Relaxed structures from a DFT study of an O vacancy in amorphous In-Zn oxide (In:Zn = 1:3)

They can include metastable forms and reference structures, such as a clean host or a free molecule. Learned potentials proposed many of the starting structures, and made any amorphous part.

A periodic cell (In18O80Zn54, charge +2), relaxed in r2SCAN:
152
Lattice="12.3963 0 0 0 12.3963 0 0 0 12.3963" pbc="T T T"
O 3.934 9.855 0.006
O 2.462 4.625 0.1
Zn 5.386 2.153 0.17
In 10.121 6.83 0.181
O 1.806 7.286 0.204
O 11.114 8.754 0.193
O 1.547 1.548 0.354
O 10.318 2.165 0.366
Zn 7.209 4.534 0.383
Zn 5.235 11.303 0.5
O 9.07 5.04 0.62
Zn 7.255 8.897 0.706
Zn 0.644 5.673 0.941
Zn 3.336 8.24 0.997
O 4.725 6.77 1.124
Zn 12.217 2.049 1.204
O 1.254 10.218 1.17
O 4.589 0.711 1.258
Zn 8.584 2.178 1.288
O 5.563 3.907 1.418
Zn 12.248 11.533 1.39
O 8.749 8.094 1.545
In 3.753 4.919 1.655
O 6.573 10.409 1.653
Zn 2.717 0.958 1.822
O 12.073 3.865 1.828
O 11.446 6.543 1.975
Zn 10.519 9.053 2.023
In 8.38 11.266 2.183
O 10.46 10.996 2.319
In 10.211 4.615 2.353
O 7.772 0.827 2.475
O 1.972 5.438 2.629
O 12.256 0.665 2.653
Zn 5.783 0.793 2.753
O 8.507 3.377 2.945
O 6.957 6.064 2.886
O 3.473 8.421 2.977
Zn 2.028 9.922 2.991
O 2.389 2.436 3.239
In 5.332 7.391 3.195
Zn 0.979 3.87 3.283
O 2.35 11.906 3.28
In 6.506 4.133 3.457
In 8.433 7.358 3.603
Zn 10.994 12.106 3.848
O 5.443 2.42 3.895
O 10.188 8.536 3.853
O 0.957 8.504 4.016
Zn 8.471 1.807 4.097
O 9.931 5.7 4.089
In 2.391 6.862 4.116
In 11.681 7.028 4.125
O 5.581 11.858 4.178
In 1.139 1.051 4.332
O 4.284 5.843 4.297
O 6.699 8.518 4.3
O 8.533 10.994 4.593
Zn 3.673 2.812 4.673
Zn 3.714 11.604 4.655
O 10.105 1.085 4.834
O 0.068 2.974 4.822
Zn 6.618 10.393 4.759
O 0.808 5.93 5.205
Zn 5.773 1.024 5.431
O 11.836 10.951 5.352
Zn 8.653 5.078 5.486
In 10.084 9.8 5.51
O 2.914 10.12 5.548
O 3.883 0.992 5.591
O 6.697 4.411 5.611
O 8.377 6.937 5.769
O 7.531 1.416 5.881
Zn 10.858 2.543 5.883
Zn 8.862 0.025 6.01
In 0.932 9.47 5.969
Zn 0.944 4.126 6.122
Zn 5.038 5.329 6.166
O 11.533 8.032 6.202
O 2.826 3.531 6.334
O 1.123 0.727 6.378
O 9.35 3.7 6.534
In 6.992 8.143 6.727
O 5.89 9.989 6.688
O 5.051 7.225 6.83
Zn 7.476 3.094 6.947
In 3.924 8.971 6.916
Zn 9.871 7.327 6.976
O 8.925 9.119 7.12
Zn 0.399 6.674 7.172
O 2.019 7.952 7.191
Zn 12.189 11.975 7.179
In 2.9 1.35 7.32
O 10.015 11.802 7.4
O 0.075 4.786 7.792
O 11.073 2.321 7.85
O 1.018 10.464 7.957
Zn 10.487 4.254 8.111
Zn 2.798 4.277 8.233
O 4.67 4.826 8.171
O 4.204 0.024 8.437
O 9.892 6.157 8.44
Zn 5.627 10.972 8.414
Zn 9.125 10.477 8.513
Zn 10.316 0.807 8.78
Zn 0.295 2.316 8.813
O 6.898 3.017 8.77
Zn 5.082 6.635 8.779
O 7.014 7.228 8.754
O 2.222 2.418 8.939
Zn 1.451 8.612 8.986
O 4.054 9.71 8.951
Zn 2.629 11.156 8.98
O 0.022 7.319 9.12
O 12.168 0.204 9.21
O 7.351 10.485 9.363
Zn 10.657 7.809 9.615
Zn 5.367 3.802 9.689
In 8.283 5.764 9.749
Zn 12.237 10.72 9.726
Zn 0.186 5.501 9.829
O 10.492 9.803 9.761
O 2.045 4.954 9.878
O 9.522 3.994 10.05
Zn 7.553 8.635 10.038
O 9.002 0.667 10.189
Zn 4.258 0.679 10.326
In 8.096 2.516 10.328
O 4.189 7.101 10.433
O 1.23 9.629 10.631
Zn 4.523 9.05 10.728
O 2.455 12.213 10.654
O 0.09 2.683 10.757
O 9.09 7.461 10.789
O 4.352 2.614 10.917
O 6.592 5.141 10.949
Zn 7.529 11.728 10.9
Zn 0.64 0.662 11.079
In 2.193 3.079 11.15
Zn 2.647 6.21 11.205
O 5.754 12.259 11.256
Zn 10.919 3.722 11.514
O 6.336 8.475 11.523
O 11.697 5.548 11.621
Zn 10.273 10.212 11.66
Zn 5.612 6.644 11.764
Zn 10.062 0.469 11.883
O 11.691 11.799 11.911
Zn 2.289 10.81 11.963
O 7.312 2.538 12.241
Zn 0.605 8.721 12.291
O 8.809 11.298 12.351

A periodic cell (In18O80Zn54, charge +2), relaxed in HSE06:
152
Lattice="12.3963 0 0 0 12.3963 0 0 0 12.3963" pbc="T T T"
Zn 5.461 1.939 0.033
O 2.488 4.616 0.084
In 10.124 6.82 0.194
O 1.812 7.283 0.197
O 11.107 8.744 0.2
O 1.547 1.551 0.359
O 10.325 2.164 0.364
Zn 7.195 4.518 0.382
Zn 5.224 11.294 0.516
O 9.067 5.046 0.646
Zn 7.257 8.89 0.721
Zn 0.653 5.679 0.95
Zn 3.348 8.229 0.993
O 4.744 6.771 1.129
Zn 12.217 2.052 1.223
O 1.25 10.213 1.169
O 4.585 0.684 1.284
Zn 8.595 2.206 1.292
Zn 12.241 11.527 1.387
O 5.592 3.926 1.46
In 3.789 4.91 1.609
O 8.746 8.073 1.553
O 6.599 10.424 1.639
Zn 2.719 0.963 1.834
O 12.061 3.869 1.85
O 11.45 6.546 1.989
Zn 10.499 9.04 2.03
In 8.386 11.298 2.14
O 10.441 10.987 2.31
In 10.211 4.632 2.365
O 7.777 0.837 2.465
O 2.025 5.414 2.609
O 12.247 0.65 2.661
Zn 5.78 0.811 2.771
O 6.938 6.071 2.945
O 8.516 3.381 2.957
O 3.465 8.412 2.966
Zn 2.025 9.92 2.99
In 5.312 7.38 3.225
O 2.379 2.418 3.258
Zn 0.99 3.872 3.282
O 2.337 11.902 3.299
In 6.514 4.126 3.455
In 8.415 7.366 3.61
Zn 10.979 12.089 3.849
O 5.449 2.427 3.917
O 10.174 8.527 3.863
O 0.953 8.496 4.021
Zn 8.472 1.802 4.098
O 9.916 5.717 4.085
In 2.372 6.855 4.086
In 11.667 7.031 4.133
O 5.574 11.858 4.184
In 1.124 1.052 4.326
O 6.687 8.525 4.277
O 4.255 5.902 4.359
O 8.546 10.995 4.599
Zn 3.669 2.79 4.683
Zn 6.627 10.395 4.738
Zn 3.703 11.608 4.671
O 10.107 1.084 4.83
O 0.069 2.968 4.823
O 0.797 5.92 5.16
Zn 5.778 1.017 5.432
O 11.816 10.921 5.358
Zn 8.631 5.088 5.473
In 10.07 9.787 5.506
O 3.89 0.988 5.614
O 6.694 4.411 5.606
O 2.913 10.107 5.561
O 8.357 6.951 5.773
O 7.535 1.414 5.886
Zn 10.854 2.545 5.882
Zn 8.869 0.024 6.003
In 0.931 9.462 5.961
Zn 0.938 4.132 6.113
Zn 5.05 5.354 6.172
O 11.527 8.015 6.197
O 2.808 3.513 6.344
O 1.121 0.703 6.358
O 9.353 3.723 6.528
In 6.994 8.154 6.74
O 5.888 9.976 6.676
Zn 7.487 3.095 6.942
O 5.067 7.243 6.861
In 3.917 8.956 6.911
Zn 9.855 7.328 6.97
O 8.923 9.129 7.119
Zn 0.393 6.677 7.164
O 2.01 7.955 7.179
Zn 12.185 11.962 7.173
In 2.874 1.351 7.306
O 10.008 11.812 7.409
O 0.071 4.802 7.779
O 11.076 2.337 7.851
O 1.003 10.453 7.951
Zn 10.488 4.274 8.097
Zn 2.808 4.26 8.238
O 4.675 4.824 8.176
O 4.185 0.011 8.417
Zn 5.614 10.96 8.377
O 9.886 6.18 8.451
Zn 9.119 10.485 8.513
Zn 10.323 0.816 8.768
Zn 0.292 2.307 8.827
O 6.912 2.991 8.771
Zn 5.106 6.623 8.79
O 7.033 7.241 8.765
O 2.224 2.399 8.935
O 4.049 9.702 8.938
Zn 1.424 8.617 8.969
Zn 2.619 11.144 8.97
O 0.016 7.319 9.126
O 12.171 0.209 9.207
O 7.334 10.511 9.373
Zn 10.657 7.82 9.626
Zn 5.385 3.785 9.677
Zn 12.226 10.729 9.734
Zn 0.194 5.51 9.83
In 8.302 5.791 9.77
O 10.479 9.811 9.768
O 2.043 4.942 9.877
Zn 7.551 8.649 10.047
O 9.53 4.022 10.056
O 9.005 0.7 10.181
Zn 4.228 0.673 10.282
In 8.125 2.548 10.319
O 4.199 7.091 10.438
O 1.216 9.625 10.627
O 2.45 12.196 10.65
Zn 4.517 9.033 10.717
O 0.108 2.688 10.765
O 9.098 7.466 10.813
O 4.346 2.6 10.892
O 6.616 5.154 10.945
Zn 7.52 11.772 10.886
Zn 0.651 0.666 11.086
In 2.202 3.079 11.148
Zn 2.656 6.198 11.201
O 5.771 12.393 11.32
Zn 10.932 3.727 11.523
O 6.342 8.489 11.528
O 11.7 5.553 11.633
Zn 10.274 10.21 11.671
Zn 5.627 6.657 11.762
Zn 10.071 0.478 11.862
O 11.692 11.801 11.906
Zn 2.28 10.785 11.952
O 7.336 2.542 12.223
Zn 0.601 8.714 12.295
O 8.809 11.318 12.331
O 3.939 9.856 12.384

A periodic cell (In18O80Zn54, charge +2), relaxed in r2SCAN:
152
Lattice="12.3963 0 0 0 12.3963 0 0 0 12.3963" pbc="T T T"
O 3.054 4.389 0.117
O 3.885 9.855 0.086
O 1.489 1.594 0.202
In 10.009 6.922 0.228
O 1.709 7.117 0.206
O 11.107 8.745 0.208
Zn 5.505 2.177 0.295
O 10.419 2.289 0.294
Zn 7.241 4.527 0.415
O 9.137 5.023 0.609
Zn 7.422 9.009 0.559
Zn 5.17 11.22 0.748
Zn 3.252 8.164 0.83
Zn 8.649 2.14 1.129
Zn 0.502 5.809 1.087
O 1.147 10.22 1.088
Zn 12.223 2.131 1.204
O 4.676 6.76 1.191
O 4.676 0.703 1.328
Zn 12.14 11.509 1.38
O 5.755 3.775 1.481
O 8.736 8.06 1.611
Zn 2.773 1.034 1.772
O 12.117 3.976 1.801
O 6.487 10.238 1.822
In 3.917 4.842 1.913
O 7.867 0.668 2.125
O 11.367 6.65 2.121
Zn 10.568 8.964 2.105
In 8.376 11.092 2.112
O 10.441 10.935 2.332
In 10.242 4.662 2.45
O 12.168 0.717 2.596
O 1.963 5.514 2.656
O 3.323 8.624 2.715
Zn 5.912 0.655 2.828
O 8.633 3.355 2.765
Zn 2.048 10.09 2.86
In 5.303 7.757 3.035
O 6.799 6.106 3.058
O 2.389 2.484 3.171
O 2.386 12.015 3.19
Zn 1.014 3.932 3.281
In 6.586 4.053 3.5
In 8.356 7.336 3.685
Zn 8.412 1.686 3.808
Zn 10.848 12.181 3.797
In 2.236 7.114 3.938
O 4.49 4.488 3.979
O 10.076 8.575 3.968
O 0.824 8.659 4.046
O 6.524 2.039 4.074
In 1.113 1.111 4.213
O 9.968 5.656 4.237
In 11.593 7.131 4.307
O 6.721 8.573 4.308
O 5.533 11.858 4.329
O 4.109 7.143 4.746
O 8.493 11.134 4.66
Zn 3.629 11.828 4.74
O 9.903 1.132 4.806
O 0.056 3.043 4.786
Zn 3.544 3.045 4.779
Zn 6.638 10.407 4.815
O 11.787 11.096 5.247
O 0.76 6.101 5.431
O 4.031 1.328 5.546
O 2.922 10.189 5.48
Zn 5.91 0.971 5.647
Zn 8.704 5.027 5.645
Zn 5.158 5.617 5.603
In 10.028 9.955 5.578
O 6.779 4.432 5.677
Zn 10.819 2.543 5.79
O 8.367 6.893 5.831
In 0.949 9.722 5.977
Zn 8.725 0.174 6.14
O 1.483 0.45 6.117
Zn 0.781 4.25 6.186
O 11.533 8.262 6.307
In 3.983 8.645 6.372
O 2.555 3.508 6.543
O 5.809 9.818 6.632
O 9.406 3.577 6.691
O 7.29 1.157 6.919
In 7.003 8.059 6.869
Zn 12.178 12.222 6.903
Zn 7.366 3.091 7.008
O 5.148 7.01 7.001
Zn 9.889 7.403 6.967
O 8.866 9.108 7.12
Zn 0.55 7.034 7.219
In 2.923 1.416 7.3
O 11.506 1.611 7.383
O 2.159 8.169 7.404
O 9.972 11.695 7.4
O 0.806 10.752 7.925
O 12.332 4.418 8.059
Zn 10.394 4.333 8.184
Zn 5.552 10.868 8.249
O 4.162 12.382 8.347
Zn 2.689 4.182 8.417
O 9.729 6.167 8.395
Zn 9.106 10.408 8.554
Zn 10.422 0.674 8.724
Zn 0.229 2.545 8.705
O 4.471 4.674 8.667
Zn 2.574 11.098 8.81
O 7.108 3.636 8.902
Zn 5.02 6.487 8.857
O 6.939 7.16 8.856
O 2.137 2.241 9.095
O 12.338 7.35 9.055
O 4.048 9.744 9.069
Zn 0.014 9.523 9.234
O 7.3 10.368 9.301
Zn 2.659 8.306 9.389
Zn 10.475 7.594 9.62
In 8.081 5.583 9.688
O 10.516 9.615 9.71
Zn 0.118 5.598 9.908
Zn 5.419 3.818 10.033
O 9.594 3.928 10.035
O 11.77 1.401 10.062
O 1.795 4.692 10.135
Zn 7.549 8.551 10.069
O 8.962 0.518 10.158
In 8.147 2.403 10.156
Zn 4.32 0.442 10.289
O 3.911 7.11 10.39
O 1.413 9.318 10.571
O 2.446 12.063 10.587
O 8.961 7.287 10.817
Zn 4.911 9.738 10.814
Zn 7.531 11.549 10.896
Zn 0.73 0.395 11.023
O 4.541 2.296 10.954
O 6.473 5.234 11.14
In 2.478 2.898 11.198
O 5.624 11.694 11.212
Zn 2.688 5.937 11.358
Zn 10.454 0.816 11.468
O 6.279 8.514 11.53
Zn 10.349 10.239 11.577
O 11.623 5.632 11.682
Zn 10.502 4.045 11.772
Zn 5.438 6.78 11.757
Zn 2.242 10.654 11.884
O 11.616 11.751 11.911
O 7.389 2.516 12.074
Zn 0.575 8.628 12.248
O 8.577 10.657 12.292

A periodic cell (In18O80Zn54, charge +2), relaxed in HSE06:
152
Lattice="12.3963 0 0 0 12.3963 0 0 0 12.3963" pbc="T T T"
O 3.073 4.37 0.126
O 3.893 9.861 0.088
O 1.489 1.61 0.209
In 10.014 6.922 0.225
O 1.716 7.11 0.223
O 11.108 8.736 0.225
Zn 5.499 2.209 0.294
O 10.423 2.298 0.295
Zn 7.23 4.562 0.425
O 9.144 5.032 0.632
Zn 7.383 8.998 0.603
Zn 5.16 11.272 0.687
Zn 3.263 8.164 0.841
Zn 8.659 2.242 1.15
Zn 0.494 5.814 1.108
O 1.153 10.213 1.089
Zn 12.213 2.131 1.233
O 4.675 6.741 1.195
O 4.687 0.729 1.33
Zn 12.15 11.503 1.395
O 5.753 3.795 1.49
O 8.724 8.038 1.593
O 6.56 10.398 1.722
Zn 2.785 1.038 1.793
O 12.088 3.979 1.828
In 8.443 11.215 1.81
In 3.909 4.833 1.917
O 7.913 0.729 2.114
O 11.361 6.652 2.139
Zn 10.52 8.966 2.11
O 10.413 10.942 2.315
In 10.235 4.701 2.477
O 12.153 0.701 2.621
O 1.966 5.502 2.665
O 3.311 8.58 2.731
Zn 5.953 0.614 2.82
O 8.641 3.394 2.807
Zn 2.064 10.074 2.856
O 6.793 6.085 3.092
In 5.258 7.665 3.066
O 2.367 2.469 3.185
O 2.382 12.007 3.192
Zn 1 3.925 3.29
In 6.566 4.04 3.509
In 8.323 7.363 3.679
Zn 8.421 1.705 3.825
Zn 10.801 12.16 3.818
In 2.211 7.091 3.95
O 4.481 4.476 3.973
O 10.056 8.573 3.973
O 6.527 2.032 4.056
O 0.823 8.643 4.065
O 6.694 8.622 4.141
In 1.101 1.1 4.215
O 9.952 5.694 4.254
In 11.581 7.145 4.31
O 5.541 11.851 4.328
Zn 3.641 11.815 4.73
O 9.893 1.131 4.829
O 0.056 3.036 4.799
Zn 3.534 3.032 4.781
O 4.074 7.104 4.771
Zn 6.684 10.409 4.776
O 8.51 11.136 4.83
O 11.768 11.067 5.254
O 0.748 6.091 5.415
O 4.023 1.316 5.55
O 2.925 10.171 5.47
Zn 5.911 0.973 5.63
Zn 8.665 5.047 5.63
Zn 5.167 5.601 5.633
In 10.024 9.925 5.597
O 6.766 4.41 5.679
Zn 10.814 2.537 5.802
O 8.291 6.922 5.816
In 0.957 9.734 5.962
O 1.458 0.442 6.11
Zn 8.732 0.166 6.208
Zn 0.777 4.242 6.195
O 11.52 8.235 6.296
In 3.984 8.627 6.353
O 2.548 3.492 6.55
O 5.807 9.784 6.608
O 9.404 3.607 6.68
O 7.275 1.169 6.921
Zn 9.863 7.367 6.925
Zn 12.147 12.207 6.904
Zn 7.385 3.091 7.027
O 5.164 7.022 7.003
In 7.01 8.076 6.954
Zn 0.559 7.043 7.199
O 8.89 9.077 7.151
In 2.9 1.401 7.28
O 11.516 1.62 7.395
O 2.175 8.162 7.398
O 10.013 11.712 7.465
O 0.814 10.727 7.904
O 12.329 4.411 8.071
Zn 10.39 4.344 8.178
Zn 5.531 10.849 8.217
O 4.136 12.372 8.32
Zn 2.705 4.151 8.43
O 9.705 6.167 8.381
Zn 9.14 10.39 8.558
Zn 0.247 2.542 8.71
O 4.481 4.664 8.653
Zn 10.433 0.711 8.751
Zn 2.571 11.09 8.81
O 7.131 3.647 8.923
Zn 5.013 6.475 8.853
O 6.931 7.159 8.893
O 12.345 7.323 9.041
O 2.155 2.224 9.095
O 4.051 9.742 9.08
Zn 0.04 9.477 9.2
O 7.307 10.339 9.263
Zn 2.675 8.299 9.389
Zn 10.479 7.574 9.599
In 8.086 5.591 9.697
O 10.549 9.582 9.693
Zn 0.131 5.583 9.909
Zn 5.428 3.82 10.025
O 9.601 3.954 10.05
O 11.781 1.419 10.08
Zn 7.564 8.549 10.106
O 8.953 0.571 10.165
In 8.163 2.448 10.195
O 1.8 4.665 10.153
Zn 4.296 0.456 10.254
O 3.905 7.086 10.393
O 1.411 9.293 10.572
O 2.433 12.053 10.588
O 8.978 7.271 10.818
Zn 4.924 9.747 10.817
Zn 7.524 11.57 10.802
O 4.536 2.302 10.948
Zn 0.733 0.409 11.043
O 6.48 5.245 11.14
In 2.483 2.895 11.209
O 5.624 11.71 11.153
Zn 2.682 5.921 11.379
Zn 10.462 0.828 11.47
O 6.279 8.515 11.547
Zn 10.419 10.22 11.538
O 11.628 5.645 11.69
Zn 5.429 6.784 11.747
Zn 10.51 4.061 11.79
Zn 2.243 10.626 11.867
O 11.619 11.764 11.928
O 7.39 2.551 12.088
O 8.612 10.65 12.153
Zn 0.578 8.614 12.263

A periodic cell (In18O80Zn54, charge +2), relaxed in r2SCAN:
152
Lattice="12.3963 0 0 0 12.3963 0 0 0 12.3963" pbc="T T T"
O 2.633 4.459 0.056
O 1.789 7.327 0.147
O 11.875 0.279 0.21
Zn 5.432 2.075 0.152
In 10.081 6.8 0.224
Zn 5.329 11.173 0.196
O 11.147 8.711 0.266
Zn 7.131 4.552 0.44
O 9.032 5.033 0.629
Zn 3.365 8.263 0.899
Zn 8.618 2.448 1.041
Zn 0.644 5.945 1.043
O 1.28 10.258 1.105
O 4.727 0.567 1.227
O 4.603 6.648 1.246
O 5.614 3.708 1.365
Zn 11.277 1.634 1.502
Zn 7.095 9.006 1.477
In 8.794 11.483 1.473
O 8.787 7.984 1.622
O 6.795 11.045 1.576
Zn 12.278 11.43 1.616
In 3.764 4.699 1.738
O 11.711 3.497 1.766
O 9.33 0.953 2.063
O 11.396 6.508 2.138
Zn 3.162 0.809 2.211
Zn 10.482 8.896 2.162
In 10.135 4.681 2.442
O 10.52 10.804 2.371
O 1.795 5.356 2.581
Zn 5.96 0.111 2.702
O 8.487 3.437 2.812
O 3.33 8.466 2.809
O 12.154 0.53 2.927
Zn 2.024 9.915 2.92
Zn 0.813 3.66 2.99
O 2.335 2.328 3.097
O 6.81 5.929 3.144
In 5.157 7.246 3.281
In 6.416 3.869 3.448
O 6.668 8.719 3.435
O 2.418 11.818 3.376
O 6.616 1.708 3.669
O 4.397 4.489 3.736
In 8.312 7.271 3.662
Zn 8.558 1.715 3.754
Zn 10.699 12.095 3.921
In 2.199 6.894 3.988
O 0.848 8.573 4.016
O 10.029 8.499 4.054
In 1.134 0.999 4.346
O 9.848 5.656 4.27
In 11.564 7.041 4.268
O 5.497 11.663 4.372
Zn 3.508 3.089 4.615
Zn 6.694 10.216 4.75
O 0.067 2.918 4.753
O 8.461 11.064 4.803
Zn 3.665 11.64 4.889
O 9.859 1.111 4.98
O 3.98 7.029 5
O 0.717 5.966 5.262
O 11.812 10.997 5.315
Zn 5.952 0.967 5.405
O 4.048 1.345 5.375
Zn 8.524 4.958 5.586
In 10.013 9.929 5.633
O 6.712 4.089 5.704
O 8.034 6.866 5.806
Zn 10.847 2.53 5.856
Zn 0.861 4.153 6.005
In 0.826 9.473 5.97
O 2.881 10.245 5.96
Zn 8.603 0.096 6.176
O 1.522 0.468 6.287
O 11.51 8.001 6.296
O 2.721 3.651 6.363
Zn 5.392 5.206 6.517
O 5.851 9.708 6.543
In 3.93 8.496 6.584
O 9.451 3.649 6.702
Zn 9.753 7.273 6.704
O 7.158 1.111 6.848
Zn 12.18 12.18 6.951
In 3.075 1.549 7.186
Zn 7.577 2.937 7.212
Zn 0.399 6.635 7.228
O 5.232 6.993 7.223
O 1.92 7.972 7.221
In 7.037 8.105 7.213
O 8.922 9.022 7.174
O 9.979 11.631 7.322
O 11.58 1.685 7.521
O 0.024 4.598 7.811
O 0.784 10.594 7.878
Zn 2.699 11.017 7.873
Zn 10.478 4.496 8.143
Zn 2.867 4.392 8.182
Zn 5.547 10.8 8.25
O 9.718 6.311 8.328
O 4.081 12.354 8.296
O 4.769 4.679 8.395
Zn 9.082 10.409 8.536
Zn 10.307 0.717 8.582
Zn 0.317 2.722 8.701
O 3.949 9.589 8.673
O 2.287 2.477 8.832
O 7.403 3.725 9.014
Zn 1.466 8.645 8.998
Zn 5.098 6.513 9.109
O 0.052 7.267 9.143
O 6.976 7.313 9.168
O 7.261 10.331 9.269
Zn 10.596 7.75 9.372
O 10.542 9.683 9.626
Zn 12.222 10.676 9.617
O 8.831 0.752 9.794
O 2.137 5.087 9.836
In 8.266 5.745 9.817
O 11.66 0.072 9.892
Zn 5.659 3.807 9.917
O 9.92 4.266 10.05
Zn 0.314 5.641 10.113
Zn 4.148 0.595 10.205
In 8.582 2.687 10.447
Zn 7.395 8.715 10.47
Zn 4.036 9.161 10.507
Zn 7.491 11.906 10.489
O 1.305 9.754 10.597
O 0.35 2.824 10.711
O 4.228 7.223 10.653
O 4.515 2.528 10.823
In 2.467 3.121 10.887
O 9.173 7.566 10.855
O 5.695 12.134 10.984
Zn 0.576 0.873 11.104
O 6.56 5.344 11.134
O 2.458 0.459 11.283
Zn 10.312 0.323 11.374
Zn 2.791 6.131 11.358
Zn 9.957 9.6 11.456
Zn 11.22 3.753 11.661
O 8.993 11.231 11.809
O 11.831 5.61 11.851
O 10.04 2.244 12.034
Zn 5.697 6.884 12.019
Zn 2.268 11.07 11.968
O 7.278 2.542 12.066
O 6.44 8.674 12.109
Zn 0.618 8.822 12.224
O 3.853 9.911 12.25

A periodic cell (In18O80Zn54, charge +2), relaxed in HSE06:
152
Lattice="12.3963 0 0 0 12.3963 0 0 0 12.3963" pbc="T T T"
O 2.677 4.443 0.058
O 1.791 7.324 0.142
O 11.876 0.308 0.227
Zn 5.433 2.096 0.153
In 10.077 6.802 0.226
Zn 5.325 11.203 0.199
O 11.141 8.698 0.266
Zn 7.137 4.558 0.425
O 9.038 5.048 0.644
Zn 3.365 8.263 0.897
Zn 8.632 2.467 1.04
Zn 0.636 5.965 1.053
O 1.265 10.261 1.105
O 4.734 0.585 1.24
O 4.614 6.655 1.255
O 5.622 3.729 1.366
Zn 11.281 1.639 1.536
Zn 7.1 9.012 1.469
In 8.798 11.503 1.459
O 8.784 7.977 1.63
O 6.814 11.053 1.572
Zn 12.26 11.434 1.61
In 3.778 4.716 1.743
O 11.698 3.503 1.8
O 9.323 0.961 2.055
O 11.394 6.516 2.148
Zn 3.16 0.808 2.215
Zn 10.468 8.893 2.166
In 10.132 4.694 2.443
O 10.498 10.801 2.362
O 1.806 5.366 2.577
Zn 5.967 0.114 2.707
O 8.486 3.455 2.811
O 3.32 8.464 2.801
O 12.151 0.513 2.949
Zn 2.022 9.917 2.914
Zn 0.817 3.671 2.999
O 2.326 2.321 3.105
O 6.793 5.939 3.178
In 5.152 7.26 3.284
In 6.413 3.876 3.44
O 6.662 8.716 3.429
O 2.418 11.82 3.378
O 6.617 1.721 3.667
Zn 8.56 1.731 3.745
O 4.398 4.464 3.727
In 8.303 7.272 3.66
Zn 10.693 12.081 3.93
In 2.189 6.905 3.979
O 0.845 8.571 4.025
O 10.021 8.488 4.061
In 1.134 1.008 4.34
O 9.844 5.667 4.258
In 11.559 7.042 4.27
O 5.493 11.667 4.372
Zn 3.502 3.081 4.623
Zn 6.688 10.219 4.745
O 0.074 2.914 4.762
O 8.464 11.051 4.814
Zn 3.66 11.64 4.892
O 9.853 1.11 4.973
O 3.963 7.051 4.979
O 0.714 5.968 5.241
O 11.79 10.965 5.328
Zn 5.948 0.981 5.399
O 4.043 1.341 5.394
Zn 8.521 4.951 5.566
In 10 9.913 5.631
O 6.717 4.085 5.701
O 8.032 6.864 5.801
Zn 10.852 2.51 5.867
Zn 0.865 4.16 6.002
In 0.822 9.462 5.97
O 2.878 10.23 5.957
Zn 8.613 0.091 6.176
O 1.513 0.463 6.268
O 11.506 7.984 6.289
O 2.715 3.639 6.37
Zn 5.412 5.191 6.538
O 5.847 9.686 6.541
In 3.923 8.487 6.577
O 9.456 3.652 6.692
Zn 9.744 7.27 6.702
O 7.167 1.112 6.832
Zn 12.177 12.168 6.942
In 3.052 1.534 7.183
Zn 7.591 2.932 7.208
Zn 0.394 6.635 7.221
O 5.224 6.992 7.209
O 1.917 7.972 7.211
In 7.031 8.091 7.194
O 8.909 9.016 7.161
O 9.977 11.63 7.334
O 11.586 1.675 7.535
O 0.019 4.595 7.805
O 0.784 10.579 7.873
Zn 2.704 10.996 7.866
Zn 10.47 4.501 8.135
Zn 2.883 4.373 8.19
Zn 5.545 10.781 8.244
O 9.712 6.312 8.328
O 4.062 12.352 8.291
O 4.777 4.685 8.404
Zn 9.084 10.39 8.527
Zn 10.319 0.698 8.602
Zn 0.329 2.726 8.698
O 3.95 9.58 8.677
O 2.299 2.469 8.832
O 7.411 3.721 9.017
Zn 1.45 8.639 8.989
Zn 5.107 6.52 9.102
O 0.05 7.258 9.141
O 6.985 7.308 9.143
O 7.264 10.334 9.272
Zn 10.596 7.739 9.381
O 10.539 9.672 9.629
Zn 12.215 10.674 9.607
O 8.833 0.774 9.804
O 2.142 5.081 9.844
In 8.268 5.745 9.808
O 11.666 0.066 9.915
Zn 5.669 3.803 9.917
O 9.91 4.269 10.044
Zn 0.323 5.644 10.12
Zn 4.143 0.596 10.204
In 8.583 2.697 10.453
Zn 7.397 8.703 10.455
Zn 4.051 9.152 10.514
Zn 7.495 11.914 10.48
O 1.292 9.745 10.594
O 0.369 2.832 10.713
O 4.232 7.218 10.652
O 4.509 2.533 10.822
In 2.474 3.133 10.882
O 9.173 7.55 10.857
O 5.7 12.147 10.983
Zn 0.58 0.885 11.12
O 6.575 5.358 11.125
O 2.456 0.444 11.287
Zn 10.317 0.344 11.384
Zn 2.807 6.119 11.37
Zn 9.97 9.605 11.459
Zn 11.221 3.758 11.649
O 9.009 11.237 11.814
O 11.828 5.613 11.856
O 10.038 2.261 12.029
Zn 5.698 6.891 12.016
Zn 2.261 11.049 11.956
O 7.285 2.564 12.067
O 6.452 8.671 12.099
Zn 0.617 8.819 12.227
O 3.86 9.917 12.25
